Relaxed structures from a DFT study of an adlayer of Cp on Al-terminated Al3Ta(110)

They can include metastable forms and reference structures, such as a clean host or a free molecule. Learned potentials proposed many of the starting structures, and made any amorphous part.

A slab (Al66C5H5Ta18), relaxed in rev-vdW-DF2 with the first 48 atoms held:
94
Lattice="10.8783 0 0 -2.7196 12.8247 0 0 0 27.5" pbc="T T F"
Al 1.36 2.138 6
Al 4.079 2.138 6
Al 6.799 2.138 6
Al 9.518 2.138 6
Al -1.36 6.412 6
Al 1.36 6.412 6
Al 4.079 6.412 6
Al 6.799 6.412 6
Al -1.36 10.687 6
Al 1.36 10.687 6
Al 4.079 10.687 6
Al 6.799 10.687 6
Al 0 0 7.36
Ta 2.72 0 7.36
Al 5.439 0 7.36
Ta 8.159 0 7.36
Ta 0 4.275 7.36
Al 2.72 4.275 7.36
Ta 5.439 4.275 7.36
Al 8.159 4.275 7.36
Al 0 8.55 7.36
Ta 2.72 8.55 7.36
Al 5.439 8.55 7.36
Ta 8.159 8.55 7.36
Al 1.36 2.138 8.72
Al 4.079 2.138 8.72
Al 6.799 2.138 8.72
Al 9.518 2.138 8.72
Al -1.36 6.412 8.72
Al 1.36 6.412 8.72
Al 4.079 6.412 8.72
Al 6.799 6.412 8.72
Al -1.36 10.687 8.72
Al 1.36 10.687 8.72
Al 4.079 10.687 8.72
Al 6.799 10.687 8.72
Ta 0 0 10.079
Al 2.72 0 10.079
Ta 5.439 0 10.079
Al 8.159 0 10.079
Al 0 4.275 10.079
Ta 2.72 4.275 10.079
Al 5.439 4.275 10.079
Ta 8.159 4.275 10.079
Ta 0 8.55 10.079
Al 2.72 8.55 10.079
Ta 5.439 8.55 10.079
Al 8.159 8.55 10.079
Al 1.358 2.131 11.413
Al 4.081 2.141 11.413
Al 6.798 2.141 11.411
Al 9.52 2.131 11.414
Al -1.359 6.415 11.413
Al 1.358 6.41 11.413
Al 4.081 6.411 11.412
Al 6.798 6.416 11.413
Al -1.361 10.686 11.44
Al 1.357 10.69 11.399
Al 4.082 10.691 11.4
Al 6.8 10.686 11.439
Ta 0.001 4.268 12.796
Ta 5.439 4.279 12.789
Ta 2.718 8.548 12.788
Ta 8.16 8.571 12.773
Ta 0.006 12.816 12.78
Ta 5.434 12.817 12.78
Al 5.439 0.013 12.984
Al 2.72 4.27 13.002
Al 8.159 4.275 13.006
Al -0.005 8.566 13.006
Al 5.444 8.569 13.005
Al 8.158 12.766 12.993
Al 1.36 2.12 14.049
Al 4.079 2.129 14.049
Al 6.802 2.13 14.049
Al 9.516 2.12 14.049
Al 6.81 6.43 14.048
Al 9.506 6.428 14.049
Al 1.371 10.706 14.021
Al 4.069 10.706 14.021
Al 1.354 6.412 14.05
Al 4.086 6.415 14.05
Al -1.354 10.66 14.205
Al 6.793 10.66 14.207
H 8.17 12.579 16.237
C 8.166 11.496 16.352
C -1.563 10.663 16.495
C 7.01 10.671 16.491
H -0.556 11.041 16.674
H 6.006 11.056 16.673
C 7.465 9.343 16.797
C 8.851 9.338 16.799
H -1.387 8.472 16.956
H 6.819 8.48 16.952

A slab (Al66C5H5Ta18), relaxed in rev-vdW-DF2 with the first 48 atoms held:
94
Lattice="10.8783 0 0 -2.7196 12.8247 0 0 0 27.5" pbc="T T F"
Al 1.36 2.138 6
Al 4.079 2.138 6
Al 6.799 2.138 6
Al 9.518 2.138 6
Al -1.36 6.412 6
Al 1.36 6.412 6
Al 4.079 6.412 6
Al 6.799 6.412 6
Al -1.36 10.687 6
Al 1.36 10.687 6
Al 4.079 10.687 6
Al 6.799 10.687 6
Al 0 0 7.36
Ta 2.72 0 7.36
Al 5.439 0 7.36
Ta 8.159 0 7.36
Ta 0 4.275 7.36
Al 2.72 4.275 7.36
Ta 5.439 4.275 7.36
Al 8.159 4.275 7.36
Al 0 8.55 7.36
Ta 2.72 8.55 7.36
Al 5.439 8.55 7.36
Ta 8.159 8.55 7.36
Al 1.36 2.138 8.72
Al 4.079 2.138 8.72
Al 6.799 2.138 8.72
Al 9.518 2.138 8.72
Al -1.36 6.412 8.72
Al 1.36 6.412 8.72
Al 4.079 6.412 8.72
Al 6.799 6.412 8.72
Al -1.36 10.687 8.72
Al 1.36 10.687 8.72
Al 4.079 10.687 8.72
Al 6.799 10.687 8.72
Ta 0 0 10.079
Al 2.72 0 10.079
Ta 5.439 0 10.079
Al 8.159 0 10.079
Al 0 4.275 10.079
Ta 2.72 4.275 10.079
Al 5.439 4.275 10.079
Ta 8.159 4.275 10.079
Ta 0 8.55 10.079
Al 2.72 8.55 10.079
Ta 5.439 8.55 10.079
Al 8.159 8.55 10.079
Al 1.361 2.136 11.44
Al 4.078 2.136 11.438
Al 6.796 2.14 11.4
Al 9.521 2.141 11.401
Al -1.36 6.416 11.411
Al 1.362 6.406 11.414
Al 4.078 6.407 11.412
Al 6.8 6.416 11.413
Al -1.361 10.691 11.414
Al 1.361 10.69 11.412
Al 4.078 10.685 11.413
Al 6.8 10.687 11.412
Ta 2.721 0.021 12.773
Ta -0.006 4.268 12.779
Ta 5.445 4.265 12.781
Ta 2.721 8.543 12.796
Ta 8.158 8.554 12.789
Ta 5.438 12.823 12.788
Al 0.006 0.022 13.008
Al 5.435 0.013 13.003
Al 2.719 4.218 12.991
Al 8.159 4.287 12.984
Al 5.44 8.546 13.001
Al 0 8.55 13.007
Al 6.807 2.156 14.022
Al 9.506 2.155 14.023
Al -1.357 6.405 14.048
Al 4.08 6.397 14.047
Al 6.799 6.404 14.049
Al -1.349 10.705 14.049
Al 1.347 10.703 14.048
Al 1.357 6.394 14.05
Al 4.073 10.686 14.051
Al 6.806 10.69 14.05
Al 1.354 2.117 14.21
Al 4.083 2.103 14.198
H 3.08 3.988 16.246
C 1.645 2.265 16.447
C 2.919 2.916 16.351
C 3.924 1.93 16.544
H 0.712 2.8 16.631
H 4.981 2.144 16.707
C 3.269 0.686 16.821
C 1.899 0.889 16.778
H 1.132 0.128 16.917
H 1.054 12.562 16.996

A slab (Al66C5H5Ta18), relaxed in rev-vdW-DF2 with the first 48 atoms held:
94
Lattice="10.8783 0 0 -2.7196 12.8247 0 0 0 27.5" pbc="T T F"
Al 1.36 2.138 6
Al 4.079 2.138 6
Al 6.799 2.138 6
Al 9.518 2.138 6
Al -1.36 6.412 6
Al 1.36 6.412 6
Al 4.079 6.412 6
Al 6.799 6.412 6
Al -1.36 10.687 6
Al 1.36 10.687 6
Al 4.079 10.687 6
Al 6.799 10.687 6
Al 0 0 7.36
Ta 2.72 0 7.36
Al 5.439 0 7.36
Ta 8.159 0 7.36
Ta 0 4.275 7.36
Al 2.72 4.275 7.36
Ta 5.439 4.275 7.36
Al 8.159 4.275 7.36
Al 0 8.55 7.36
Ta 2.72 8.55 7.36
Al 5.439 8.55 7.36
Ta 8.159 8.55 7.36
Al 1.36 2.138 8.72
Al 4.079 2.138 8.72
Al 6.799 2.138 8.72
Al 9.518 2.138 8.72
Al -1.36 6.412 8.72
Al 1.36 6.412 8.72
Al 4.079 6.412 8.72
Al 6.799 6.412 8.72
Al -1.36 10.687 8.72
Al 1.36 10.687 8.72
Al 4.079 10.687 8.72
Al 6.799 10.687 8.72
Ta 0 0 10.079
Al 2.72 0 10.079
Ta 5.439 0 10.079
Al 8.159 0 10.079
Al 0 4.275 10.079
Ta 2.72 4.275 10.079
Al 5.439 4.275 10.079
Ta 8.159 4.275 10.079
Ta 0 8.55 10.079
Al 2.72 8.55 10.079
Ta 5.439 8.55 10.079
Al 8.159 8.55 10.079
Al 1.361 2.136 11.412
Al 4.078 2.141 11.413
Al 6.8 2.14 11.413
Al 9.517 2.135 11.413
Al 1.363 6.416 11.4
Al 4.08 6.411 11.438
Al 6.798 6.411 11.44
Al 9.516 6.415 11.399
Al -1.359 10.691 11.413
Al 1.359 10.691 11.411
Al 4.081 10.681 11.413
Al 6.797 10.681 11.413
Ta 2.719 0.004 12.789
Ta -0.001 4.273 12.788
Ta 5.44 4.296 12.773
Ta 2.714 8.542 12.78
Ta 8.165 8.541 12.78
Ta 5.44 12.818 12.796
Al 5.439 0.001 13.006
Al 2.724 4.293 13.005
Al 8.154 4.291 13.006
Al 5.439 8.491 12.993
Al 0 8.563 12.984
Al -2.719 12.82 13.002
Al 4.091 2.155 14.048
Al 6.787 2.153 14.049
Al -1.349 6.431 14.021
Al 1.349 6.431 14.021
Al -1.36 10.679 14.049
Al 1.363 10.68 14.049
Al 4.077 10.67 14.048
Al 6.8 10.669 14.049
Al 1.367 2.14 14.051
Al 9.513 2.137 14.05
Al 4.074 6.384 14.205
Al 6.805 6.386 14.206
H 5.387 8.303 16.238
C 5.41 7.22 16.352
C 4.277 6.367 16.499
C 6.583 6.416 16.486
H 3.263 6.725 16.679
H 7.578 6.821 16.668
C 4.767 5.05 16.8
C 6.152 5.08 16.794
H 6.814 4.229 16.947
H 4.143 4.172 16.957

A slab (Al66C5H5Ta18), relaxed in rev-vdW-DF2 with the first 48 atoms held:
94
Lattice="10.8783 0 0 -2.7196 12.8247 0 0 0 27.5" pbc="T T F"
Al 1.36 2.138 6
Al 4.079 2.138 6
Al 6.799 2.138 6
Al 9.518 2.138 6
Al -1.36 6.412 6
Al 1.36 6.412 6
Al 4.079 6.412 6
Al 6.799 6.412 6
Al -1.36 10.687 6
Al 1.36 10.687 6
Al 4.079 10.687 6
Al 6.799 10.687 6
Al 0 0 7.36
Ta 2.72 0 7.36
Al 5.439 0 7.36
Ta 8.159 0 7.36
Ta 0 4.275 7.36
Al 2.72 4.275 7.36
Ta 5.439 4.275 7.36
Al 8.159 4.275 7.36
Al 0 8.55 7.36
Ta 2.72 8.55 7.36
Al 5.439 8.55 7.36
Ta 8.159 8.55 7.36
Al 1.36 2.138 8.72
Al 4.079 2.138 8.72
Al 6.799 2.138 8.72
Al 9.518 2.138 8.72
Al -1.36 6.412 8.72
Al 1.36 6.412 8.72
Al 4.079 6.412 8.72
Al 6.799 6.412 8.72
Al -1.36 10.687 8.72
Al 1.36 10.687 8.72
Al 4.079 10.687 8.72
Al 6.799 10.687 8.72
Ta 0 0 10.079
Al 2.72 0 10.079
Ta 5.439 0 10.079
Al 8.159 0 10.079
Al 0 4.275 10.079
Ta 2.72 4.275 10.079
Al 5.439 4.275 10.079
Ta 8.159 4.275 10.079
Ta 0 8.55 10.079
Al 2.72 8.55 10.079
Ta 5.439 8.55 10.079
Al 8.159 8.55 10.079
Al 1.359 2.135 11.411
Al 4.081 2.14 11.414
Al 6.798 2.141 11.412
Al 9.519 2.135 11.411
Al -1.358 6.416 11.413
Al 1.359 6.41 11.412
Al 4.079 6.41 11.412
Al 6.797 6.417 11.414
Al -1.361 10.686 11.432
Al 1.357 10.69 11.405
Al 4.081 10.69 11.405
Al 6.799 10.685 11.43
Ta 0.002 4.266 12.796
Ta 5.437 4.277 12.788
Ta 2.717 8.546 12.785
Ta 8.16 8.556 12.75
Ta 0.007 12.821 12.777
Ta 5.431 12.822 12.777
Al 5.439 0.006 12.989
Al 2.72 4.271 12.999
Al 8.157 4.277 13.006
Al -0.01 8.569 13.016
Al 5.448 8.571 13.015
Al 8.157 12.769 13.02
Al 1.359 2.125 14.043
Al 4.079 2.131 14.049
Al 6.802 2.13 14.049
Al 9.515 2.124 14.043
Al 1.353 6.413 14.047
Al 4.087 6.415 14.048
Al 6.809 6.43 14.047
Al 9.505 6.428 14.047
Al 1.365 10.701 14.032
Al 4.072 10.701 14.031
Al -1.356 10.68 14.183
Al 6.792 10.677 14.185
C -1.995 10.535 16.359
C 7.416 10.525 16.355
H -1.392 9.631 16.49
H 6.826 9.614 16.489
C -1.599 11.843 16.742
C 7.002 11.829 16.739
H -0.569 12.188 16.822
H 5.966 12.159 16.816
C 8.134 12.637 16.929
H -0.031 0.875 17.161

A slab (Al66C5H5Ta18), relaxed in rev-vdW-DF2 with the first 48 atoms held:
94
Lattice="10.8783 0 0 -2.7196 12.8247 0 0 0 27.5" pbc="T T F"
Al 1.36 2.138 6
Al 4.079 2.138 6
Al 6.799 2.138 6
Al 9.518 2.138 6
Al -1.36 6.412 6
Al 1.36 6.412 6
Al 4.079 6.412 6
Al 6.799 6.412 6
Al -1.36 10.687 6
Al 1.36 10.687 6
Al 4.079 10.687 6
Al 6.799 10.687 6
Al 0 0 7.36
Ta 2.72 0 7.36
Al 5.439 0 7.36
Ta 8.159 0 7.36
Ta 0 4.275 7.36
Al 2.72 4.275 7.36
Ta 5.439 4.275 7.36
Al 8.159 4.275 7.36
Al 0 8.55 7.36
Ta 2.72 8.55 7.36
Al 5.439 8.55 7.36
Ta 8.159 8.55 7.36
Al 1.36 2.138 8.72
Al 4.079 2.138 8.72
Al 6.799 2.138 8.72
Al 9.518 2.138 8.72
Al -1.36 6.412 8.72
Al 1.36 6.412 8.72
Al 4.079 6.412 8.72
Al 6.799 6.412 8.72
Al -1.36 10.687 8.72
Al 1.36 10.687 8.72
Al 4.079 10.687 8.72
Al 6.799 10.687 8.72
Ta 0 0 10.079
Al 2.72 0 10.079
Ta 5.439 0 10.079
Al 8.159 0 10.079
Al 0 4.275 10.079
Ta 2.72 4.275 10.079
Al 5.439 4.275 10.079
Ta 8.159 4.275 10.079
Ta 0 8.55 10.079
Al 2.72 8.55 10.079
Ta 5.439 8.55 10.079
Al 8.159 8.55 10.079
Al 1.358 2.131 11.414
Al 4.081 2.141 11.413
Al 6.798 2.141 11.411
Al 9.52 2.132 11.413
Al -1.359 6.415 11.413
Al 1.358 6.41 11.413
Al 4.08 6.411 11.412
Al 6.798 6.416 11.413
Al -1.361 10.686 11.441
Al 1.357 10.69 11.399
Al 4.082 10.691 11.4
Al 6.8 10.686 11.437
Ta 0.001 4.268 12.796
Ta 5.439 4.279 12.789
Ta 2.718 8.548 12.788
Ta 8.16 8.571 12.773
Ta 0.006 12.816 12.779
Ta 5.434 12.816 12.781
Al 5.44 0.013 12.984
Al 2.72 4.27 13.002
Al 8.159 4.276 13.006
Al -0.005 8.568 13.008
Al 5.443 8.567 13.003
Al 8.159 12.767 12.991
Al 4.079 2.129 14.049
Al 6.802 2.13 14.049
Al 9.516 2.122 14.047
Al 6.81 6.43 14.048
Al 9.507 6.428 14.049
Al 1.372 10.705 14.022
Al 4.071 10.707 14.022
Al 1.36 2.119 14.05
Al 1.354 6.412 14.05
Al 4.086 6.415 14.051
Al -1.354 10.666 14.208
Al 6.795 10.654 14.2
H 7.861 12.554 16.241
C 7.996 11.478 16.35
C 6.963 10.517 16.534
C -1.627 10.797 16.455
H -0.68 11.307 16.636
H 5.914 10.762 16.702
C 7.587 9.258 16.818
C -1.916 9.427 16.783
H -1.169 8.648 16.926
H 7.059 8.322 16.99

A slab (Al66C10H10Ta18), relaxed in rev-vdW-DF2 with the first 48 atoms held:
104
Lattice="10.8783 0 0 -2.7196 12.8247 0 0 0 27.5" pbc="T T F"
Al 1.36 2.138 6
Al 4.079 2.138 6
Al 6.799 2.138 6
Al 9.518 2.138 6
Al -1.36 6.412 6
Al 1.36 6.412 6
Al 4.079 6.412 6
Al 6.799 6.412 6
Al -1.36 10.687 6
Al 1.36 10.687 6
Al 4.079 10.687 6
Al 6.799 10.687 6
Al 0 0 7.36
Ta 2.72 0 7.36
Al 5.439 0 7.36
Ta 8.159 0 7.36
Ta 0 4.275 7.36
Al 2.72 4.275 7.36
Ta 5.439 4.275 7.36
Al 8.159 4.275 7.36
Al 0 8.55 7.36
Ta 2.72 8.55 7.36
Al 5.439 8.55 7.36
Ta 8.159 8.55 7.36
Al 1.36 2.138 8.72
Al 4.079 2.138 8.72
Al 6.799 2.138 8.72
Al 9.518 2.138 8.72
Al -1.36 6.412 8.72
Al 1.36 6.412 8.72
Al 4.079 6.412 8.72
Al 6.799 6.412 8.72
Al -1.36 10.687 8.72
Al 1.36 10.687 8.72
Al 4.079 10.687 8.72
Al 6.799 10.687 8.72
Ta 0 0 10.079
Al 2.72 0 10.079
Ta 5.439 0 10.079
Al 8.159 0 10.079
Al 0 4.275 10.079
Ta 2.72 4.275 10.079
Al 5.439 4.275 10.079
Ta 8.159 4.275 10.079
Ta 0 8.55 10.079
Al 2.72 8.55 10.079
Ta 5.439 8.55 10.079
Al 8.159 8.55 10.079
Al 1.359 2.138 11.44
Al 4.074 2.138 11.401
Al 6.802 2.137 11.4
Al 9.517 2.136 11.441
Al 1.363 6.412 11.401
Al 4.079 6.412 11.44
Al 6.799 6.413 11.441
Al 9.514 6.413 11.401
Al -1.361 10.696 11.414
Al 1.359 10.687 11.411
Al 4.079 10.678 11.414
Al 6.799 10.687 11.415
Ta 2.722 0.012 12.78
Ta 8.152 0.001 12.785
Ta -0.003 4.254 12.768
Ta 5.44 4.296 12.769
Ta 2.714 8.538 12.778
Ta 8.163 8.548 12.787
Al -0.001 0.054 12.994
Al 2.719 4.276 13.007
Al 8.158 4.274 13.006
Al 5.437 8.496 12.993
Al 0 8.561 12.987
Al 2.717 12.813 12.987
Al 4.097 2.136 14.021
Al 6.777 2.135 14.018
Al -1.343 6.415 14.02
Al 1.337 6.413 14.02
Al -1.358 10.697 14.048
Al 1.358 10.687 14.048
Al 4.074 10.678 14.049
Al 6.797 10.688 14.048
Al 1.365 2.171 14.206
Al 9.506 2.167 14.204
Al 4.069 6.384 14.206
Al 6.806 6.379 14.203
H -0.029 0.259 16.252
H 5.592 8.287 16.251
C -0.025 1.343 16.363
C 5.522 7.205 16.362
C 1.131 2.167 16.502
C 9.704 2.176 16.5
C 6.614 6.306 16.522
C 4.313 6.451 16.479
H 2.134 1.781 16.685
H 8.696 1.798 16.676
H 7.644 6.619 16.697
H 3.337 6.9 16.66
C -0.71 3.502 16.8
C 0.676 3.497 16.802
C 6.068 5.01 16.812
C 4.685 5.098 16.792
H 3.989 4.273 16.937
H 6.652 4.106 16.973
H 1.319 4.361 16.954
H 9.529 4.37 16.951

A slab (Al66C10H10Ta18), relaxed in rev-vdW-DF2 with the first 48 atoms held:
104
Lattice="10.8783 0 0 -2.7196 12.8247 0 0 0 27.5" pbc="T T F"
Al 1.36 2.138 6
Al 4.079 2.138 6
Al 6.799 2.138 6
Al 9.518 2.138 6
Al -1.36 6.412 6
Al 1.36 6.412 6
Al 4.079 6.412 6
Al 6.799 6.412 6
Al -1.36 10.687 6
Al 1.36 10.687 6
Al 4.079 10.687 6
Al 6.799 10.687 6
Al 0 0 7.36
Ta 2.72 0 7.36
Al 5.439 0 7.36
Ta 8.159 0 7.36
Ta 0 4.275 7.36
Al 2.72 4.275 7.36
Ta 5.439 4.275 7.36
Al 8.159 4.275 7.36
Al 0 8.55 7.36
Ta 2.72 8.55 7.36
Al 5.439 8.55 7.36
Ta 8.159 8.55 7.36
Al 1.36 2.138 8.72
Al 4.079 2.138 8.72
Al 6.799 2.138 8.72
Al 9.518 2.138 8.72
Al -1.36 6.412 8.72
Al 1.36 6.412 8.72
Al 4.079 6.412 8.72
Al 6.799 6.412 8.72
Al -1.36 10.687 8.72
Al 1.36 10.687 8.72
Al 4.079 10.687 8.72
Al 6.799 10.687 8.72
Ta 0 0 10.079
Al 2.72 0 10.079
Ta 5.439 0 10.079
Al 8.159 0 10.079
Al 0 4.275 10.079
Ta 2.72 4.275 10.079
Al 5.439 4.275 10.079
Ta 8.159 4.275 10.079
Ta 0 8.55 10.079
Al 2.72 8.55 10.079
Ta 5.439 8.55 10.079
Al 8.159 8.55 10.079
Al 1.36 2.137 11.44
Al 4.075 2.138 11.401
Al 6.803 2.137 11.401
Al 9.517 2.137 11.44
Al 1.364 6.412 11.401
Al 4.079 6.412 11.438
Al 6.8 6.414 11.442
Al 9.515 6.413 11.401
Al -1.36 10.696 11.414
Al 1.36 10.687 11.411
Al 4.08 10.678 11.413
Al 6.799 10.687 11.415
Ta 2.724 0.012 12.778
Ta 8.154 0.002 12.787
Ta -0.002 4.254 12.769
Ta 5.441 4.296 12.769
Ta 2.716 8.537 12.78
Ta 8.164 8.549 12.785
Al 0.001 0.053 12.993
Al 2.719 4.272 13.006
Al 8.158 4.278 13.008
Al 5.439 8.496 12.992
Al 0.001 8.561 12.987
Al 2.719 12.814 12.986
Al 4.101 2.137 14.02
Al 6.781 2.135 14.02
Al -1.339 6.414 14.02
Al 1.341 6.414 14.02
Al -1.356 10.697 14.049
Al 1.36 10.687 14.048
Al 4.076 10.679 14.047
Al 6.799 10.685 14.049
Al 1.369 2.165 14.208
Al 9.51 2.171 14.201
Al 4.072 6.376 14.201
Al 6.809 6.388 14.208
H 10.653 0.27 16.251
H 5.231 8.282 16.251
C -0.124 1.349 16.361
C 5.326 7.202 16.361
C 1.107 2.069 16.471
C 9.69 2.278 16.532
C 4.258 6.278 16.529
C 6.554 6.476 16.474
H 2.07 1.59 16.652
H 8.65 1.998 16.702
H 3.22 6.564 16.7
H 7.519 6.95 16.654
C 0.775 3.431 16.789
C -0.605 3.558 16.817
C 4.834 4.996 16.815
C 6.215 5.116 16.791
H 1.496 4.234 16.932
H 6.932 4.309 16.935
H 4.274 4.077 16.979
H 9.717 4.479 16.982

A slab (Al66C10H10Ta18), relaxed in rev-vdW-DF2 with the first 48 atoms held:
104
Lattice="10.8783 0 0 -2.7196 12.8247 0 0 0 27.5" pbc="T T F"
Al 1.36 2.138 6
Al 4.079 2.138 6
Al 6.799 2.138 6
Al 9.518 2.138 6
Al -1.36 6.412 6
Al 1.36 6.412 6
Al 4.079 6.412 6
Al 6.799 6.412 6
Al -1.36 10.687 6
Al 1.36 10.687 6
Al 4.079 10.687 6
Al 6.799 10.687 6
Al 0 0 7.36
Ta 2.72 0 7.36
Al 5.439 0 7.36
Ta 8.159 0 7.36
Ta 0 4.275 7.36
Al 2.72 4.275 7.36
Ta 5.439 4.275 7.36
Al 8.159 4.275 7.36
Al 0 8.55 7.36
Ta 2.72 8.55 7.36
Al 5.439 8.55 7.36
Ta 8.159 8.55 7.36
Al 1.36 2.138 8.72
Al 4.079 2.138 8.72
Al 6.799 2.138 8.72
Al 9.518 2.138 8.72
Al -1.36 6.412 8.72
Al 1.36 6.412 8.72
Al 4.079 6.412 8.72
Al 6.799 6.412 8.72
Al -1.36 10.687 8.72
Al 1.36 10.687 8.72
Al 4.079 10.687 8.72
Al 6.799 10.687 8.72
Ta 0 0 10.079
Al 2.72 0 10.079
Ta 5.439 0 10.079
Al 8.159 0 10.079
Al 0 4.275 10.079
Ta 2.72 4.275 10.079
Al 5.439 4.275 10.079
Ta 8.159 4.275 10.079
Ta 0 8.55 10.079
Al 2.72 8.55 10.079
Ta 5.439 8.55 10.079
Al 8.159 8.55 10.079
Al 1.36 2.138 11.415
Al 4.079 2.147 11.414
Al 6.799 2.137 11.411
Al 9.519 2.128 11.414
Al -1.356 6.412 11.4
Al 1.359 6.411 11.441
Al 4.08 6.413 11.44
Al 6.794 6.413 11.401
Al -1.359 10.688 11.44
Al 1.356 10.688 11.401
Al 4.083 10.687 11.401
Al 6.799 10.687 11.44
Ta -0.006 4.276 12.786
Ta 5.443 4.287 12.779
Ta 2.717 8.529 12.769
Ta 8.16 8.571 12.769
Ta 0.005 12.823 12.787
Ta 5.434 12.813 12.778
Al 5.44 0.011 12.987
Al 2.72 4.329 12.993
Al 8.158 4.263 12.987
Al 0 8.549 13.006
Al 5.439 8.551 13.007
Al 8.158 12.771 12.993
Al 1.36 2.139 14.048
Al 4.083 2.147 14.048
Al 6.799 2.137 14.048
Al 9.515 2.128 14.049
Al 6.818 6.411 14.02
Al 9.498 6.41 14.019
Al 1.378 10.69 14.02
Al 4.058 10.688 14.02
Al 1.35 6.442 14.205
Al 4.087 6.445 14.205
Al -1.351 10.655 14.201
Al 6.79 10.659 14.207
H 2.712 4.532 16.249
H -2.522 12.56 16.249
C 2.712 5.615 16.362
C 8.269 11.479 16.361
C 1.559 6.443 16.5
C 3.864 6.444 16.5
C -1.532 10.563 16.527
C 7.048 10.744 16.474
H 0.553 6.06 16.678
H 4.869 6.062 16.68
H -0.497 10.859 16.699
H 6.079 11.211 16.656
C 2.018 7.771 16.802
C 3.403 7.771 16.802
C 8.78 9.277 16.815
C 7.398 9.386 16.791
H 6.688 8.573 16.935
H -1.531 8.363 16.979
H 1.375 8.636 16.955
H 4.043 8.639 16.955

A slab (Al66C10H10Ta18), relaxed in rev-vdW-DF2 with the first 48 atoms held:
104
Lattice="10.8783 0 0 -2.7196 12.8247 0 0 0 27.5" pbc="T T F"
Al 1.36 2.138 6
Al 4.079 2.138 6
Al 6.799 2.138 6
Al 9.518 2.138 6
Al -1.36 6.412 6
Al 1.36 6.412 6
Al 4.079 6.412 6
Al 6.799 6.412 6
Al -1.36 10.687 6
Al 1.36 10.687 6
Al 4.079 10.687 6
Al 6.799 10.687 6
Al 0 0 7.36
Ta 2.72 0 7.36
Al 5.439 0 7.36
Ta 8.159 0 7.36
Ta 0 4.275 7.36
Al 2.72 4.275 7.36
Ta 5.439 4.275 7.36
Al 8.159 4.275 7.36
Al 0 8.55 7.36
Ta 2.72 8.55 7.36
Al 5.439 8.55 7.36
Ta 8.159 8.55 7.36
Al 1.36 2.138 8.72
Al 4.079 2.138 8.72
Al 6.799 2.138 8.72
Al 9.518 2.138 8.72
Al -1.36 6.412 8.72
Al 1.36 6.412 8.72
Al 4.079 6.412 8.72
Al 6.799 6.412 8.72
Al -1.36 10.687 8.72
Al 1.36 10.687 8.72
Al 4.079 10.687 8.72
Al 6.799 10.687 8.72
Ta 0 0 10.079
Al 2.72 0 10.079
Ta 5.439 0 10.079
Al 8.159 0 10.079
Al 0 4.275 10.079
Ta 2.72 4.275 10.079
Al 5.439 4.275 10.079
Ta 8.159 4.275 10.079
Ta 0 8.55 10.079
Al 2.72 8.55 10.079
Ta 5.439 8.55 10.079
Al 8.159 8.55 10.079
Al 1.36 2.137 11.44
Al 4.075 2.138 11.401
Al 6.803 2.137 11.401
Al 9.517 2.137 11.44
Al 1.364 6.412 11.401
Al 4.079 6.412 11.439
Al 6.8 6.413 11.442
Al 9.515 6.413 11.4
Al -1.36 10.696 11.414
Al 1.36 10.687 11.411
Al 4.08 10.678 11.413
Al 6.799 10.687 11.415
Ta 2.725 0.012 12.778
Ta 8.154 0.002 12.787
Ta -0.002 4.254 12.768
Ta 5.441 4.296 12.768
Ta 2.716 8.537 12.78
Ta 8.164 8.549 12.785
Al 0.001 0.054 12.994
Al 2.719 4.273 13.005
Al 8.158 4.277 13.007
Al 5.439 8.496 12.993
Al 0.001 8.562 12.987
Al 2.719 12.813 12.986
Al 4.101 2.136 14.02
Al 6.781 2.135 14.02
Al -1.339 6.414 14.019
Al 1.341 6.414 14.02
Al -1.356 10.697 14.049
Al 1.36 10.688 14.048
Al 4.076 10.679 14.047
Al 6.799 10.685 14.049
Al 1.369 2.167 14.207
Al 9.511 2.171 14.202
Al 4.072 6.377 14.202
Al 6.809 6.386 14.207
H 10.716 0.267 16.252
H 5.31 8.286 16.252
C -0.089 1.349 16.362
C 5.371 7.204 16.362
C 1.122 2.099 16.478
C 9.7 2.252 16.523
C 4.271 6.314 16.518
C 6.572 6.44 16.483
H 2.097 1.647 16.66
H 8.669 1.943 16.698
H 3.244 6.635 16.694
H 7.553 6.881 16.663
C -0.628 3.546 16.811
C 0.754 3.453 16.791
C 4.806 5.013 16.808
C 6.189 5.09 16.792
H 1.454 4.275 16.935
H 6.88 4.261 16.938
H 4.215 4.112 16.967
H 9.671 4.453 16.972
